Relaxed crystal structures

Nb2MnB4 (Immm), relaxed in r2SCAN:
{"group": "Immm", "cell": {"a": 3.083, "b": 3.304, "c": 13.851}, "sites": [["Mn", "2a", 0, 0, 0], ["Nb", "4j", 0.5, 0, 0.1821], ["B", "4i", 0, 0, 0.4383], ["B", "4j", 0.5, 0, 0.3689]]}

MgMn2B4 (Immm), relaxed in r2SCAN:
{"group": "Immm", "cell": {"a": 2.99, "b": 3.228, "c": 12.898}, "sites": [["Mg", "2a", 0, 0, 0], ["Mn", "4j", 0.5, 0, 0.1857], ["B", "4i", 0, 0, 0.4291], ["B", "4j", 0.5, 0, 0.3561]]}

W2MnB4 (Immm), relaxed in PBEsol:
{"group": "Immm", "cell": {"a": 3.035, "b": 3.092, "c": 13.603}, "sites": [["Mn", "2a", 0, 0, 0], ["W", "4j", 0.5, 0, 0.1844], ["B", "4i", 0, 0, 0.4382], ["B", "4j", 0.5, 0, 0.3689]]}
